Relaxed structures from a DFT study of atomic O adsorbed on Al-terminated θ-CuAl2(001) precovered with 13.7 O per nm²

They can include metastable forms and reference structures, such as a clean host or a free molecule. Learned potentials proposed many of the starting structures, and made any amorphous part.

A slab (Al64Cu24O21), relaxed in rev-vdW-DF2 with the first 48 atoms held:
109
Lattice="12.0884 0 0 0 12.0884 0 0 0 22.5" pbc="T T F"
Al 3.979 0.957 6
Al 10.023 0.957 6
Al 0.957 2.065 6
Al 7.001 2.065 6
Al 5.088 3.979 6
Al 11.132 3.979 6
Al 2.065 5.088 6
Al 8.11 5.088 6
Al 3.979 7.001 6
Al 10.023 7.001 6
Al 0.957 8.11 6
Al 7.001 8.11 6
Al 5.088 10.023 6
Al 11.132 10.023 6
Al 2.065 11.132 6
Al 8.11 11.132 6
Cu 0 0 7.218
Cu 6.044 0 7.218
Cu 3.022 3.022 7.218
Cu 9.066 3.022 7.218
Cu 0 6.044 7.218
Cu 6.044 6.044 7.218
Cu 3.022 9.066 7.218
Cu 9.066 9.066 7.218
Al 2.065 0.957 8.435
Al 8.11 0.957 8.435
Al 5.088 2.065 8.435
Al 11.132 2.065 8.435
Al 0.957 3.979 8.435
Al 7.001 3.979 8.435
Al 3.979 5.088 8.435
Al 10.023 5.088 8.435
Al 2.065 7.001 8.435
Al 8.11 7.001 8.435
Al 5.088 8.11 8.435
Al 11.132 8.11 8.435
Al 0.957 10.023 8.435
Al 7.001 10.023 8.435
Al 3.979 11.132 8.435
Al 10.023 11.132 8.435
Cu 0 0 9.653
Cu 6.044 0 9.653
Cu 3.022 3.022 9.653
Cu 9.066 3.022 9.653
Cu 0 6.044 9.653
Cu 6.044 6.044 9.653
Cu 3.022 9.066 9.653
Cu 9.066 9.066 9.653
Al 10.032 0.963 10.741
Al 5.131 3.919 10.697
Al 5.256 10.012 10.665
Al 11.043 3.996 10.849
Al 3.975 6.952 10.802
Al 9.893 6.999 10.79
Al 4.107 1.023 10.886
Al 7.056 2.003 10.932
Al 0.954 2.086 10.901
Al 8.014 4.992 10.916
Al 1.986 5.069 10.889
Al 11.152 9.923 10.852
Al 8.143 11.084 10.877
Al 2.114 11.178 10.863
Al 7.057 8.005 10.981
Al 1.131 8.105 11.142
Cu 2.973 3.08 12.023
Cu 11.931 6.059 11.973
Cu 3.429 9.191 11.998
Cu 0.079 12.072 12.01
Cu 6.155 0.044 12.094
Cu 9.037 3.088 12.105
Cu 5.877 6.041 12.067
Cu 9.019 9.026 12.137
O 1.649 8.139 12.989
Al 5.001 1.837 13.583
Al 10.24 4.914 13.58
Al 1.962 0.498 13.729
Al 7.952 0.999 13.736
Al 1.126 3.631 13.715
Al 7.278 4.112 13.68
Al 10.196 10.716 13.653
O 11.265 0.056 13.812
O 11.313 6.34 13.845
Al 5.127 7.757 13.81
Al 7.346 10.023 13.751
O 3.897 3.206 13.853
O 5.818 5.106 13.934
O 4.072 9.167 13.944
Al 11.177 1.825 14.02
O 9.396 2 13.965
Al 4.011 4.95 14.032
Al 4.12 10.905 14.045
O 5.909 11.065 13.951
O 3.769 0.587 14.149
O 11.43 3.654 14.144
O 6.681 2.339 14.228
O 8.559 5.42 14.21
Al 1.132 9.413 14.237
O 2.05 5.049 14.324
Al 2.012 6.851 14.321
Al 8.373 7.303 14.26
O 11.438 9.534 14.303
O 8.547 11.37 14.275
O 1 1.888 14.354
O 6.798 8.274 14.416
O 2.121 10.871 14.389
O 3.827 6.689 14.531
Al 11.196 7.805 14.856
O 0.945 7.895 15.344
O 9.567 7.785 15.422

A slab (Al64Cu24O21), relaxed in rev-vdW-DF2 with the first 48 atoms held:
109
Lattice="12.0884 0 0 0 12.0884 0 0 0 22.5" pbc="T T F"
Al 3.979 0.957 6
Al 10.023 0.957 6
Al 0.957 2.065 6
Al 7.001 2.065 6
Al 5.088 3.979 6
Al 11.132 3.979 6
Al 2.065 5.088 6
Al 8.11 5.088 6
Al 3.979 7.001 6
Al 10.023 7.001 6
Al 0.957 8.11 6
Al 7.001 8.11 6
Al 5.088 10.023 6
Al 11.132 10.023 6
Al 2.065 11.132 6
Al 8.11 11.132 6
Cu 0 0 7.218
Cu 6.044 0 7.218
Cu 3.022 3.022 7.218
Cu 9.066 3.022 7.218
Cu 0 6.044 7.218
Cu 6.044 6.044 7.218
Cu 3.022 9.066 7.218
Cu 9.066 9.066 7.218
Al 2.065 0.957 8.435
Al 8.11 0.957 8.435
Al 5.088 2.065 8.435
Al 11.132 2.065 8.435
Al 0.957 3.979 8.435
Al 7.001 3.979 8.435
Al 3.979 5.088 8.435
Al 10.023 5.088 8.435
Al 2.065 7.001 8.435
Al 8.11 7.001 8.435
Al 5.088 8.11 8.435
Al 11.132 8.11 8.435
Al 0.957 10.023 8.435
Al 7.001 10.023 8.435
Al 3.979 11.132 8.435
Al 10.023 11.132 8.435
Cu 0 0 9.653
Cu 6.044 0 9.653
Cu 3.022 3.022 9.653
Cu 9.066 3.022 9.653
Cu 0 6.044 9.653
Cu 6.044 6.044 9.653
Cu 3.022 9.066 9.653
Cu 9.066 9.066 9.653
Al 3.927 0.97 10.732
Al 11.184 3.895 10.683
Al 6.872 8.242 10.708
Al 9.925 6.901 10.782
Al 3.905 7.072 10.846
Al 0.948 8.121 10.834
Al 2.01 11.056 10.849
Al 10.06 0.933 10.904
Al 7.022 2.122 10.854
Al 5.058 4.06 10.854
Al 2.05 5.043 10.87
Al 7.986 4.953 10.943
Al 4.931 10.132 10.896
Al 8.06 11.063 10.878
Al 1.075 2.063 10.957
Al 11.014 9.949 11.17
Cu 6.07 0.141 11.981
Cu 9.077 2.992 12.049
Cu 12.013 5.973 11.984
Cu 6.107 6.243 11.982
Cu 0.131 0.167 12.094
Cu 3.109 3.194 12.11
Cu 8.711 8.775 12.136
Cu 2.943 9.081 12.127
O 10.53 9.62 12.925
Al 11.21 2.063 13.645
Al 4.297 5.09 13.57
Al 4.303 10.996 13.585
Al 2.086 1.235 13.75
Al 7.349 3.928 13.713
Al 1.391 4.315 13.675
O 5.324 6.543 13.742
O 5.391 0.318 13.826
Al 8.321 0.853 13.76
O 10.142 3.478 13.776
Al 1.455 10.257 13.759
O 12.048 5.345 13.887
O 0.078 11.38 13.909
O 3.525 2.237 14.042
Al 10.26 5.252 13.992
Al 7.328 9.743 13.978
Al 5.317 2.079 14.065
O 5.559 3.907 14.149
Al 8.299 7.146 14.067
O 5.521 9.787 14.145
O 0.806 2.549 14.233
O 2.639 5.613 14.209
Al 2.413 7.521 14.229
O 8.323 11.195 14.236
O 2.683 11.603 14.213
O 10.072 0.827 14.322
O 7.232 2.163 14.349
O 8.356 5.335 14.273
Al 10.356 11.068 14.334
O 10.105 7.064 14.434
O 0.857 8.547 14.412
Al 11.103 8.565 14.432
Al 5.283 8.058 14.679
O 7.137 8.149 14.99
O 3.67 8.043 15.31
O 10.502 9.782 15.498

A slab (Al64Cu24O20), relaxed in rev-vdW-DF2 with the first 48 atoms held:
108
Lattice="12.0884 0 0 0 12.0884 0 0 0 22.5" pbc="T T F"
Al 3.979 0.957 6
Al 10.023 0.957 6
Al 0.957 2.065 6
Al 7.001 2.065 6
Al 5.088 3.979 6
Al 11.132 3.979 6
Al 2.065 5.088 6
Al 8.11 5.088 6
Al 3.979 7.001 6
Al 10.023 7.001 6
Al 0.957 8.11 6
Al 7.001 8.11 6
Al 5.088 10.023 6
Al 11.132 10.023 6
Al 2.065 11.132 6
Al 8.11 11.132 6
Cu 0 0 7.218
Cu 6.044 0 7.218
Cu 3.022 3.022 7.218
Cu 9.066 3.022 7.218
Cu 0 6.044 7.218
Cu 6.044 6.044 7.218
Cu 3.022 9.066 7.218
Cu 9.066 9.066 7.218
Al 2.065 0.957 8.435
Al 8.11 0.957 8.435
Al 5.088 2.065 8.435
Al 11.132 2.065 8.435
Al 0.957 3.979 8.435
Al 7.001 3.979 8.435
Al 3.979 5.088 8.435
Al 10.023 5.088 8.435
Al 2.065 7.001 8.435
Al 8.11 7.001 8.435
Al 5.088 8.11 8.435
Al 11.132 8.11 8.435
Al 0.957 10.023 8.435
Al 7.001 10.023 8.435
Al 3.979 11.132 8.435
Al 10.023 11.132 8.435
Cu 0 0 9.653
Cu 6.044 0 9.653
Cu 3.022 3.022 9.653
Cu 9.066 3.022 9.653
Cu 0 6.044 9.653
Cu 6.044 6.044 9.653
Cu 3.022 9.066 9.653
Cu 9.066 9.066 9.653
Al 5.133 3.933 10.744
Al 11.099 3.879 10.73
Al 5.31 9.975 10.713
Al 10.035 1.008 10.833
Al 2.154 5.131 10.84
Al 8.115 5.152 10.823
Al 10.054 7.048 10.787
Al 11.21 9.871 10.768
Al 4.098 0.929 10.9
Al 7.071 1.928 10.917
Al 4.136 7.066 10.909
Al 7.131 7.987 10.943
Al 2.014 11.133 10.91
Al 8.151 11.112 10.927
Al 0.987 1.974 11.007
Al 1.136 8.056 11.268
Cu 12.025 5.878 11.93
Cu 3.009 3.005 11.996
Cu 9.121 9.067 12.014
Cu 3.334 9.284 11.975
Cu 8.869 3.205 12.126
Cu 12.078 11.921 12.067
Cu 6.123 6.1 12.191
Cu 6.117 11.91 12.156
O 1.361 7.952 13.128
Al 6.762 3.477 13.351
Al 10.504 4.417 13.407
Al 4.619 1.373 13.693
Al 4.864 7.686 13.719
Al 7.979 7.65 13.67
O 5.548 4.669 13.812
O 11.393 5.92 13.822
O 3.876 9.142 13.833
Al 9.88 10.427 13.844
O 11.061 11.797 13.847
Al 7.839 0.787 14.014
O 3.481 2.831 14.028
Al 1.326 3.018 14.05
Al 3.772 4.675 14.028
Al 1.592 12.037 13.962
O 11.562 3.188 14.112
O 3.378 0.168 14.191
Al 11.024 1.448 14.316
O 6.327 1.927 14.275
Al 1.677 6.494 14.305
O 3.574 6.488 14.346
O 6.486 8.488 14.313
O 1.9 4.699 14.448
Al 6.562 10.324 14.356
O 9.288 1.618 14.532
Al 0.802 9.046 14.508
O 11.095 9.184 14.514
O 8.227 11.096 14.551
O 0.852 1.369 14.736
Al 10.869 7.37 14.736
Al 3.732 10.602 14.778
O 9.152 7.131 14.855
O 1.805 10.455 14.902
O 0.614 7.471 15.434
O 5.31 10.813 15.461
